Relaxed surfaces of Y3MoO7 (C2221)

Miller indices refer to the conventional cell with roughly a = 7.6 Å, b = 10.6 Å, c = 7.5 Å. A slab's termination, or an adsorbate's site, needn't be the most stable one. Unless it was free, the lattice is the bulk crystal's, which may come from another functional.

A (011) slab with H added as an adsorbate (1 H, 6 Mo, 42 O and 18 Y atoms, net moment 7 μB), relaxed in r2SCAN+U with the first 22 atoms held:
67
Lattice="7.4459 0 0 0 12.797 0 0 0 23.4813" pbc="T T F"
O 0.009 0.434 6.359
O 1.414 3.002 6.445
O 5.965 2.963 6.56
O 5.198 9.606 6.813
O 0.026 6.34 6.913
O 2.378 9.807 6.851
O 3.704 0.051 6.96
Mo 0.053 2.089 7.194
Y 5.665 11.91 7.435
Mo 3.693 8.739 7.541
Y 1.749 11.965 7.467
Y 4.025 2.096 7.64
Y 7.171 8.465 7.557
Y 1.676 5.148 7.665
Y 5.796 5.207 7.751
O 2.435 7.308 7.922
O 5.265 7.379 8.085
O 7.43 10.74 8.111
O 3.736 4.331 8.163
O 5.956 1.186 8.385
O 1.26 1.26 8.477
O 0.01 3.769 8.458
O 3.71 8.961 9.423
O 5.177 11.609 9.614
O 2.156 11.657 9.587
O 7.412 8.462 9.738
O 3.75 2.038 9.797
O 1.571 5.387 9.866
O 6.052 5.448 9.946
Y 1.949 7.571 10.347
Y 5.449 7.588 10.428
Y 1.941 0.974 10.51
Mo 0.058 4.226 10.549
Y 3.65 4.241 10.531
Y 0.154 10.684 10.477
Y 5.482 0.899 10.627
Mo 3.682 10.691 10.562
O 6.04 3.03 11.128
O 3.69 6.487 11.107
O 0.066 0.056 11.273
O 1.674 3.06 11.272
O 2.064 9.691 11.355
O 4.969 9.604 11.54
O 3.575 12.543 11.659
O 0.116 4.701 12.57
O 1.418 7.182 12.579
O 5.822 7.228 12.707
O 3.862 4.251 12.844
O 7.259 10.538 12.779
O 5.415 1.062 12.925
Y 5.894 3.256 13.319
Y 3.575 6.503 13.282
Y 1.827 3.387 13.49
Y 1.66 9.484 13.53
Y 7.26 12.702 13.473
Y 5.571 9.383 13.648
Mo 3.749 12.768 13.591
Mo 7.327 6.49 13.709
O 2.092 11.745 13.904
O 0.214 2.073 13.996
O 3.095 1.545 14.133
O 3.583 8.529 14.089
O 5.058 11.629 14.268
O 7.408 8.251 14.535
O 1.793 5.497 14.636
O 6.315 5.371 14.66
H 1.773 5.575 15.593

A (011) slab with H added as an adsorbate (1 H, 6 Mo, 42 O and 18 Y atoms, net moment 7 μB), relaxed in r2SCAN+U with the first 22 atoms held:
67
Lattice="7.4459 0 0 0 12.797 0 0 0 23.4813" pbc="T T F"
O 0.009 0.434 6.359
O 1.414 3.002 6.445
O 5.965 2.963 6.56
O 5.198 9.606 6.813
O 0.026 6.34 6.913
O 2.378 9.807 6.851
O 3.704 0.051 6.96
Mo 0.053 2.089 7.194
Y 5.665 11.91 7.435
Mo 3.693 8.739 7.541
Y 1.749 11.965 7.467
Y 4.025 2.096 7.64
Y 7.171 8.465 7.557
Y 1.676 5.148 7.665
Y 5.796 5.207 7.751
O 2.435 7.308 7.922
O 5.265 7.379 8.085
O 7.43 10.74 8.111
O 3.736 4.331 8.163
O 5.956 1.186 8.385
O 1.26 1.26 8.477
O 0.01 3.769 8.458
O 3.717 8.955 9.429
O 5.18 11.613 9.591
O 2.162 11.667 9.578
O 7.416 8.454 9.729
O 3.763 2.042 9.807
O 1.575 5.388 9.871
O 6.003 5.404 9.965
Y 1.955 7.575 10.378
Y 1.939 0.984 10.514
Mo 0.042 4.207 10.524
Y 3.605 4.264 10.528
Y 5.456 7.582 10.477
Y 0.157 10.658 10.474
Mo 3.686 10.705 10.54
Y 5.487 0.862 10.614
O 6.159 2.925 11.127
O 3.672 6.486 11.239
O 0.083 0.01 11.278
O 1.683 3.08 11.267
O 2.096 9.712 11.343
O 5.009 9.655 11.515
O 3.569 12.548 11.66
O 1.123 7.389 12.49
O 0.063 4.635 12.577
O 5.913 7.308 12.675
O 3.932 4.134 12.804
O 7.309 10.486 12.825
O 5.454 0.995 12.918
Y 5.9 3.135 13.308
Y 3.936 6.362 13.436
Y 1.876 3.405 13.505
Y 1.739 9.473 13.498
Y 7.311 12.658 13.477
Y 5.579 9.356 13.597
Mo 3.774 12.752 13.595
Mo 0.065 6.278 13.653
O 2.118 11.724 13.912
O 0.259 2.038 13.996
O 3.619 8.458 14.061
O 3.161 1.53 14.168
O 1.752 5.526 14.335
O 5.061 11.584 14.266
O 6.032 5.584 14.52
O 0.031 8.249 14.783
H 0.109 8.096 15.729

A (011) slab with H added as an adsorbate (1 H, 6 Mo, 42 O and 18 Y atoms, net moment 5 μB), relaxed in r2SCAN+U with the first 22 atoms held:
67
Lattice="7.4459 0 0 0 12.797 0 0 0 23.4813" pbc="T T F"
O 0.009 0.434 6.359
O 1.414 3.002 6.445
O 5.965 2.963 6.56
O 5.198 9.606 6.813
O 0.026 6.34 6.913
O 2.378 9.807 6.851
O 3.704 0.051 6.96
Mo 0.053 2.089 7.194
Y 5.665 11.91 7.435
Mo 3.693 8.739 7.541
Y 1.749 11.965 7.467
Y 4.025 2.096 7.64
Y 7.171 8.465 7.557
Y 1.676 5.148 7.665
Y 5.796 5.207 7.751
O 2.435 7.308 7.922
O 5.265 7.379 8.085
O 7.43 10.74 8.111
O 3.736 4.331 8.163
O 5.956 1.186 8.385
O 1.26 1.26 8.477
O 0.01 3.769 8.458
O 3.736 8.959 9.431
O 5.221 11.571 9.642
O 2.163 11.672 9.573
O 7.388 8.475 9.727
O 3.765 2.043 9.802
O 1.585 5.389 9.858
O 6.008 5.424 9.968
Y 1.95 7.573 10.345
Y 0.174 10.701 10.418
Y 1.942 1 10.52
Mo 0.05 4.223 10.545
Y 3.602 4.259 10.51
Y 5.449 7.586 10.504
Y 5.486 0.878 10.633
Mo 3.677 10.703 10.565
O 6.143 2.947 11.128
O 3.665 6.472 11.246
O 0.085 0.043 11.282
O 1.69 3.089 11.26
O 2.032 9.713 11.307
O 4.799 9.595 11.675
O 3.568 12.553 11.656
O 1.098 7.346 12.385
O 0.082 4.668 12.566
O 5.833 7.342 12.712
O 3.917 4.122 12.804
O 7.248 10.513 12.761
O 5.435 1.016 12.939
Y 5.938 3.204 13.312
Y 3.956 6.239 13.412
Y 1.592 9.463 13.44
Y 1.835 3.468 13.499
Y 7.289 12.704 13.479
Mo 3.754 12.742 13.599
Mo 0.058 6.441 13.723
Y 5.671 9.367 13.676
O 2.105 11.67 13.888
O 0.256 2.056 13.992
O 3.096 1.496 14.15
O 1.801 5.616 14.319
O 5.06 11.585 14.289
O 3.579 8.411 14.393
O 6.051 5.515 14.459
O 0.05 8.257 14.598
H 3.343 8.303 15.322

A (011) slab with H added as an adsorbate (1 H, 6 Mo, 42 O and 18 Y atoms, net moment 7 μB), relaxed in r2SCAN+U with the first 22 atoms held:
67
Lattice="7.4459 0 0 0 12.797 0 0 0 23.4813" pbc="T T F"
O 0.009 0.434 6.359
O 1.414 3.002 6.445
O 5.965 2.963 6.56
O 5.198 9.606 6.813
O 0.026 6.34 6.913
O 2.378 9.807 6.851
O 3.704 0.051 6.96
Mo 0.053 2.089 7.194
Y 5.665 11.91 7.435
Mo 3.693 8.739 7.541
Y 1.749 11.965 7.467
Y 4.025 2.096 7.64
Y 7.171 8.465 7.557
Y 1.676 5.148 7.665
Y 5.796 5.207 7.751
O 2.435 7.308 7.922
O 5.265 7.379 8.085
O 7.43 10.74 8.111
O 3.736 4.331 8.163
O 5.956 1.186 8.385
O 1.26 1.26 8.477
O 0.01 3.769 8.458
O 3.726 8.964 9.422
O 5.192 11.606 9.613
O 2.168 11.663 9.581
O 7.422 8.46 9.738
O 3.741 2.038 9.801
O 1.549 5.403 9.87
O 6.014 5.429 9.937
Y 1.981 7.589 10.314
Y 1.933 0.983 10.518
Mo 0.03 4.228 10.547
Y 3.643 4.245 10.532
Y 5.475 7.562 10.468
Y 0.158 10.678 10.474
Y 5.48 0.893 10.623
Mo 3.695 10.697 10.556
O 6.034 3.014 11.123
O 3.691 6.481 11.123
O 0.066 0.036 11.279
O 1.634 3.078 11.277
O 2.08 9.722 11.344
O 4.978 9.595 11.544
O 3.57 12.544 11.653
O 1.47 7.312 12.523
O 7.427 4.744 12.564
O 5.9 7.155 12.722
O 3.835 4.22 12.822
O 7.279 10.498 12.811
O 5.419 1.037 12.914
Y 5.836 3.224 13.323
Y 3.591 6.46 13.308
Y 1.783 3.424 13.502
Y 1.72 9.512 13.51
Y 7.263 12.692 13.478
Y 5.598 9.305 13.626
Mo 3.755 12.764 13.587
Mo 0.134 6.484 13.692
O 2.087 11.748 13.907
O 0.188 2.072 14.004
O 3.105 1.549 14.116
O 3.612 8.511 14.095
O 5.045 11.6 14.251
O 1.647 5.523 14.403
O 0.003 8.135 14.564
O 6.123 5.278 14.751
H 6.254 5.265 15.702

A (011) slab with H added as an adsorbate (1 H, 6 Mo, 42 O and 18 Y atoms, net moment 5 μB), relaxed in r2SCAN+U with the first 22 atoms held:
67
Lattice="7.4459 0 0 0 12.797 0 0 0 23.4813" pbc="T T F"
O 0.009 0.434 6.359
O 1.414 3.002 6.445
O 5.965 2.963 6.56
O 5.198 9.606 6.813
O 0.026 6.34 6.913
O 2.378 9.807 6.851
O 3.704 0.051 6.96
Mo 0.053 2.089 7.194
Y 5.665 11.91 7.435
Mo 3.693 8.739 7.541
Y 1.749 11.965 7.467
Y 4.025 2.096 7.64
Y 7.171 8.465 7.557
Y 1.676 5.148 7.665
Y 5.796 5.207 7.751
O 2.435 7.308 7.922
O 5.265 7.379 8.085
O 7.43 10.74 8.111
O 3.736 4.331 8.163
O 5.956 1.186 8.385
O 1.26 1.26 8.477
O 0.01 3.769 8.458
O 3.712 8.964 9.422
O 5.191 11.605 9.624
O 2.161 11.661 9.585
O 7.391 8.472 9.742
O 3.763 2.033 9.799
O 1.399 5.492 9.833
O 5.945 5.391 9.957
Y 1.938 7.593 10.341
Y 5.436 7.573 10.422
Y 1.95 0.982 10.505
Y 0.146 10.691 10.472
Y 5.491 0.897 10.632
Mo 0.093 4.225 10.556
Y 3.919 4.222 10.551
Mo 3.683 10.692 10.563
O 5.974 3.062 11.131
O 3.659 6.466 11.09
O 0.076 0.066 11.274
O 1.646 3.065 11.258
O 2.055 9.704 11.355
O 4.951 9.589 11.544
O 3.585 12.545 11.658
O 0.111 4.702 12.564
O 1.409 7.195 12.583
O 5.807 7.209 12.708
O 7.247 10.544 12.776
O 5.429 1.058 12.933
O 3.893 4.254 12.86
Y 5.909 3.249 13.344
Y 3.55 6.508 13.269
Y 1.843 3.392 13.469
Y 1.648 9.486 13.528
Y 7.277 12.702 13.472
Y 5.56 9.38 13.648
Mo 3.753 12.766 13.59
Mo 7.323 6.49 13.707
O 2.087 11.752 13.901
O 0.234 2.076 13.995
O 3.103 1.552 14.116
O 3.571 8.529 14.086
O 5.047 11.624 14.275
O 7.391 8.258 14.531
O 1.803 5.493 14.624
O 6.351 5.362 14.681
H 1.778 5.56 15.582

A (011) slab with H added as an adsorbate (1 H, 6 Mo, 42 O and 18 Y atoms, net moment 7 μB), relaxed in r2SCAN+U with the first 22 atoms held:
67
Lattice="7.4459 0 0 0 12.797 0 0 0 23.4813" pbc="T T F"
O 0.009 0.434 6.359
O 1.414 3.002 6.445
O 5.965 2.963 6.56
O 5.198 9.606 6.813
O 0.026 6.34 6.913
O 2.378 9.807 6.851
O 3.704 0.051 6.96
Mo 0.053 2.089 7.194
Y 5.665 11.91 7.435
Mo 3.693 8.739 7.541
Y 1.749 11.965 7.467
Y 4.025 2.096 7.64
Y 7.171 8.465 7.557
Y 1.676 5.148 7.665
Y 5.796 5.207 7.751
O 2.435 7.308 7.922
O 5.265 7.379 8.085
O 7.43 10.74 8.111
O 3.736 4.331 8.163
O 5.956 1.186 8.385
O 1.26 1.26 8.477
O 0.01 3.769 8.458
O 3.726 8.963 9.422
O 5.191 11.607 9.61
O 2.168 11.662 9.582
O 7.428 8.459 9.737
O 3.739 2.037 9.801
O 1.558 5.395 9.872
O 6.03 5.435 9.936
Y 1.986 7.585 10.315
Y 1.931 0.979 10.517
Mo 0.024 4.227 10.546
Y 3.616 4.241 10.53
Y 5.477 7.565 10.465
Y 0.16 10.674 10.476
Y 5.478 0.89 10.622
Mo 3.696 10.695 10.556
O 6.04 3.007 11.125
O 3.697 6.477 11.129
O 0.065 0.032 11.279
O 1.63 3.073 11.277
O 2.087 9.716 11.346
O 4.988 9.6 11.54
O 3.569 12.542 11.654
O 1.48 7.309 12.527
O 7.419 4.741 12.571
O 5.914 7.16 12.71
O 3.83 4.209 12.818
O 7.292 10.497 12.809
O 5.418 1.033 12.913
Y 5.832 3.221 13.323
Y 3.624 6.448 13.316
Y 1.78 3.418 13.501
Y 1.731 9.505 13.514
Y 7.259 12.686 13.477
Y 5.61 9.305 13.624
Mo 3.758 12.76 13.586
Mo 0.145 6.483 13.687
O 2.099 11.74 13.911
O 0.184 2.068 14.003
O 3.103 1.546 14.112
O 3.627 8.5 14.095
O 5.058 11.602 14.249
O 1.641 5.515 14.407
O 0.012 8.14 14.561
O 6.07 5.308 14.735
H 6.16 5.333 15.692

A (011) slab (6 Mo, 42 O and 18 Y atoms, net moment 6 μB), relaxed in r2SCAN+U with the first 22 atoms held:
66
Lattice="7.4459 0 0 0 12.797 0 0 0 23.4813" pbc="T T F"
O 0.009 0.434 6.359
O 1.414 3.002 6.445
O 5.965 2.963 6.56
O 5.198 9.606 6.813
O 0.026 6.34 6.913
O 2.378 9.807 6.851
O 3.704 0.051 6.96
Mo 0.053 2.089 7.194
Y 5.665 11.91 7.435
Mo 3.693 8.739 7.541
Y 1.749 11.965 7.467
Y 4.025 2.096 7.64
Y 7.171 8.465 7.557
Y 1.676 5.148 7.665
Y 5.796 5.207 7.751
O 2.435 7.308 7.922
O 5.265 7.379 8.085
O 7.43 10.74 8.111
O 3.736 4.331 8.163
O 5.956 1.186 8.385
O 1.26 1.26 8.477
O 0.01 3.769 8.458
O 3.723 8.965 9.422
O 5.205 11.603 9.623
O 2.169 11.667 9.58
O 7.401 8.476 9.735
O 3.745 2.034 9.801
O 1.416 5.476 9.847
O 5.933 5.385 9.946
Y 1.948 7.597 10.341
Y 5.46 7.558 10.443
Y 1.937 0.986 10.515
Y 3.889 4.232 10.55
Y 0.15 10.684 10.462
Y 5.483 0.898 10.629
Mo 0.063 4.229 10.552
Mo 3.693 10.697 10.553
O 5.945 3.06 11.13
O 3.673 6.469 11.117
O 0.066 0.04 11.286
O 1.594 3.061 11.275
O 2.071 9.735 11.34
O 4.956 9.58 11.551
O 3.58 12.546 11.646
O 1.41 7.306 12.523
O 0.004 4.72 12.559
O 6.021 7.173 12.666
O 7.269 10.49 12.819
O 5.421 1.048 12.923
O 3.841 4.241 12.868
Y 5.848 3.234 13.34
Y 3.417 6.474 13.286
Y 1.776 3.424 13.487
Y 1.7 9.487 13.492
Y 7.259 12.691 13.482
Y 5.588 9.312 13.621
Mo 3.746 12.757 13.578
Mo 7.428 6.431 13.827
O 2.091 11.735 13.891
O 0.189 2.076 14.004
O 3.082 1.544 14.082
O 3.61 8.496 14.063
O 5.048 11.594 14.237
O 1.588 5.57 14.416
O 0.011 8.091 14.634
O 6.265 5.429 14.703
